Relaxed structures: P63mc GaN(11-20) on Cm ScAl3N4(010) [wurtzite (11-20)]

2 cells of GaN(11-20) on 1 of ScAl3N4(010), with [1-100] along [001]; the film is strained by +1.5% and −2.5% in the plane and +0.3% along its normal. The learned potential PET-MAD placed the film on the substrate, for up to three pairs of terminations. DFT then relaxed up to 6 Å on each side of the interface, with the rest of the substrate held and the rest of the film rigid, and the same atoms of each slab alone.

The interface (36 Al, 48 Ga, 96 N and 12 Sc atoms), relaxed in r2SCAN+rVV10:
192
Lattice="5.592 0 0 0.0003 10.1111 0 0 0 50.4" pbc="T T F"
Sc 2.716 4.989 6.753
N 4.553 9.406 6.834
N 4.642 4.471 7.037
N 2.858 1.934 7.119
N 2.779 6.927 7.114
Al 3.014 0.13 7.204
Al 4.407 7.66 7.238
Al 4.484 2.709 7.331
N 1.727 4.414 8.448
Sc 0.026 10.06 8.429
Al 5.574 5.096 8.527
N 0.006 2.033 8.625
Al 1.829 2.548 8.574
N 0.002 7.06 8.582
Al 1.869 7.601 8.57
N 2.005 9.515 8.568
Sc 2.772 5.04 10.106
N 4.581 9.48 10.106
Al 2.841 0.035 10.174
N 2.82 2.008 10.178
Al 4.686 2.615 10.215
N 4.776 4.523 10.171
N 2.784 7.117 10.193
Al 4.636 7.603 10.199
N 0.002 2.079 11.76
Al 1.863 2.544 11.76
N 1.758 4.414 11.76
Al 0.037 5.108 11.76
N 0.039 7.068 11.76
Al 1.907 7.681 11.76
N 1.998 9.583 11.76
Sc 0.002 10.11 11.76
Al 2.833 0.052 13.36
N 2.835 2.012 13.36
Al 4.702 2.625 13.36
N 4.794 4.527 13.36
Sc 2.797 5.054 13.36
N 2.798 7.134 13.36
Al 4.659 7.6 13.36
N 4.554 9.47 13.36
N 0.002 2.079 14.961
Al 1.863 2.544 14.961
N 1.758 4.414 14.961
Al 0.037 5.108 14.961
N 0.039 7.068 14.961
Al 1.907 7.681 14.961
N 1.998 9.583 14.961
Sc 0.002 10.11 14.961
Al 2.833 0.052 16.562
N 2.835 2.012 16.562
Al 4.702 2.625 16.562
N 4.794 4.527 16.562
Sc 2.797 5.054 16.562
N 2.798 7.134 16.562
Al 4.659 7.6 16.562
N 4.554 9.47 16.562
N 0.002 2.079 18.163
Al 1.863 2.544 18.163
N 1.758 4.414 18.163
Al 0.037 5.108 18.163
N 0.039 7.068 18.163
Al 1.907 7.681 18.163
N 1.998 9.583 18.163
Sc 0.002 10.11 18.163
N 2.799 7.122 19.75
Al 2.834 0.054 19.761
N 2.832 2.016 19.758
Al 4.7 2.623 19.754
N 4.788 4.527 19.76
Sc 2.793 5.045 19.777
Al 4.655 7.601 19.753
N 4.56 9.475 19.767
N 0 2.062 21.337
N 0.034 7.07 21.345
Al 1.903 7.667 21.344
Al 1.853 2.545 21.354
N 1.762 4.419 21.393
Al 0.034 5.109 21.361
N 1.993 9.575 21.35
Sc 5.591 10.096 21.381
N 2.821 2.02 22.95
Al 4.691 2.611 22.924
N 2.795 7.091 22.922
Al 4.639 7.593 22.934
Al 2.821 0.049 22.952
N 4.79 4.512 22.95
Sc 2.791 5.022 23.021
N 4.546 9.467 22.991
N 0.01 2.039 24.477
Al 1.831 2.562 24.541
N 0.03 7.042 24.495
Al 1.877 7.633 24.5
N 1.961 9.516 24.501
Al 0.004 5.106 24.558
Sc 5.577 10.085 24.614
N 1.746 4.435 24.68
N 2.762 1.982 26.085
Ga 4.629 2.599 26.092
N 4.622 4.548 26.092
N 2.747 7.037 26.076
Ga 4.62 7.589 26.134
Ga 2.767 0.037 26.155
Ga 2.753 5.099 26.173
N 4.565 9.509 26.286
N 5.559 1.991 27.698
Ga 1.834 2.568 27.705
Ga 5.563 5.088 27.721
N 5.571 7.017 27.722
Ga 1.828 7.629 27.702
N 1.8 9.566 27.734
Ga 5.546 0.051 27.788
N 1.825 4.5 27.754
Ga 2.762 0.04 29.32
N 2.769 1.974 29.301
Ga 4.622 2.575 29.306
N 4.617 4.506 29.311
Ga 2.767 5.105 29.327
N 2.771 7.039 29.299
Ga 4.627 7.627 29.311
N 4.611 9.56 29.357
Ga 5.564 0.049 30.922
N 5.568 1.982 30.896
Ga 1.831 2.573 30.899
N 1.824 4.505 30.907
Ga 5.563 5.098 30.903
N 5.568 7.03 30.901
Ga 1.828 7.628 30.9
N 1.82 9.561 30.907
Ga 2.765 0.044 32.492
N 2.769 1.979 32.493
Ga 4.625 2.571 32.493
N 4.622 4.507 32.492
Ga 2.765 5.099 32.492
N 2.77 7.035 32.493
Ga 4.625 7.627 32.493
N 4.622 9.562 32.492
Ga 5.561 0.044 34.088
N 5.566 1.979 34.089
Ga 1.829 2.571 34.089
N 1.826 4.507 34.088
Ga 5.561 5.099 34.088
N 5.566 7.035 34.089
Ga 1.829 7.627 34.089
N 1.826 9.562 34.088
Ga 2.765 0.044 35.684
N 2.769 1.979 35.685
Ga 4.625 2.571 35.685
N 4.622 4.507 35.684
Ga 2.765 5.099 35.684
N 2.77 7.035 35.685
Ga 4.625 7.627 35.685
N 4.622 9.562 35.684
Ga 5.561 0.044 37.28
N 5.566 1.979 37.28
Ga 1.829 2.571 37.28
N 1.826 4.507 37.28
Ga 5.561 5.099 37.28
N 5.566 7.035 37.28
Ga 1.829 7.627 37.28
N 1.826 9.562 37.28
Ga 2.765 0.044 38.875
N 2.769 1.979 38.876
Ga 4.625 2.571 38.876
N 4.622 4.507 38.875
Ga 2.765 5.099 38.875
N 2.77 7.035 38.876
Ga 4.625 7.627 38.876
N 4.622 9.562 38.875
Ga 5.569 0.05 40.444
Ga 1.821 2.578 40.445
Ga 5.569 5.106 40.444
Ga 1.821 7.633 40.445
N 5.556 1.987 40.474
N 1.835 4.514 40.474
N 5.556 7.042 40.474
N 1.835 9.57 40.474
Ga 2.785 0.047 42.104
N 2.768 1.977 42.063
Ga 4.606 2.575 42.103
N 4.623 4.504 42.062
Ga 2.785 5.102 42.104
N 2.768 7.032 42.063
Ga 4.606 7.63 42.103
N 4.623 9.56 42.062
Ga 0.162 0.165 43.427
Ga 1.638 2.693 43.429
Ga 0.162 5.22 43.427
Ga 1.638 7.748 43.429
N 5.541 1.967 43.662
N 1.85 4.495 43.663
N 5.541 7.023 43.662
N 1.85 9.55 43.663

The strained slab of P63mc GaN(11-20) alone (48 Ga and 48 N atoms), relaxed in r2SCAN+rVV10:
96
Lattice="5.592 0 0 0.0003 10.1111 0 0 0 30.72" pbc="T T F"
N 2.752 1.964 6.592
N 4.64 4.492 6.591
N 2.752 7.019 6.592
N 4.64 9.547 6.591
Ga 2.946 0.158 6.807
Ga 4.445 2.686 6.807
Ga 2.946 5.213 6.807
Ga 4.445 7.741 6.807
Ga 5.577 0.043 8.145
Ga 1.814 2.57 8.145
Ga 5.577 5.098 8.145
Ga 1.814 7.626 8.145
N 5.569 1.972 8.187
N 1.822 4.499 8.187
N 5.569 7.027 8.187
N 1.822 9.555 8.187
Ga 2.772 0.048 9.8
N 2.761 1.983 9.781
Ga 4.619 2.576 9.8
N 4.629 4.511 9.78
Ga 2.772 5.104 9.8
N 2.762 7.038 9.781
Ga 4.619 7.632 9.8
N 4.63 9.566 9.78
Ga 5.561 0.045 11.37
N 5.568 1.979 11.376
Ga 1.829 2.573 11.37
N 1.822 4.506 11.376
Ga 5.561 5.101 11.37
N 5.569 7.034 11.376
Ga 1.829 7.628 11.37
N 1.822 9.562 11.376
Ga 2.765 0.045 12.963
N 2.769 1.981 12.964
Ga 4.625 2.573 12.964
N 4.621 4.509 12.963
Ga 2.765 5.101 12.963
N 2.769 7.037 12.964
Ga 4.625 7.629 12.964
N 4.622 9.564 12.963
Ga 5.561 0.045 14.559
N 5.565 1.981 14.56
Ga 1.829 2.573 14.56
N 1.825 4.509 14.559
Ga 5.561 5.101 14.559
N 5.566 7.037 14.56
Ga 1.829 7.629 14.56
N 1.825 9.564 14.559
Ga 2.765 0.045 16.155
N 2.769 1.981 16.156
Ga 4.625 2.573 16.156
N 4.621 4.509 16.155
Ga 2.765 5.101 16.155
N 2.769 7.037 16.156
Ga 4.625 7.629 16.156
N 4.622 9.564 16.155
Ga 5.561 0.045 17.751
N 5.565 1.981 17.752
Ga 1.829 2.573 17.752
N 1.825 4.509 17.751
Ga 5.561 5.101 17.751
N 5.566 7.037 17.752
Ga 1.829 7.629 17.752
N 1.825 9.564 17.751
Ga 2.765 0.045 19.346
N 2.769 1.981 19.347
Ga 4.625 2.573 19.347
N 4.621 4.509 19.346
Ga 2.765 5.101 19.346
N 2.769 7.037 19.347
Ga 4.625 7.629 19.347
N 4.622 9.564 19.346
Ga 5.569 0.052 20.915
N 5.556 1.989 20.945
Ga 1.821 2.58 20.916
N 1.834 4.516 20.945
Ga 5.569 5.107 20.915
N 5.556 7.044 20.945
Ga 1.821 7.635 20.916
N 1.835 9.572 20.945
N 2.767 1.979 22.534
N 4.622 4.506 22.533
N 2.767 7.034 22.534
N 4.623 9.562 22.533
Ga 2.785 0.049 22.575
Ga 4.605 2.577 22.574
Ga 2.785 5.104 22.575
Ga 4.605 7.632 22.574
Ga 0.161 0.167 23.898
Ga 1.637 2.695 23.9
Ga 0.162 5.222 23.898
Ga 1.638 7.75 23.9
N 5.541 1.969 24.133
N 1.85 4.497 24.134
N 5.541 7.025 24.133
N 1.85 9.552 24.134
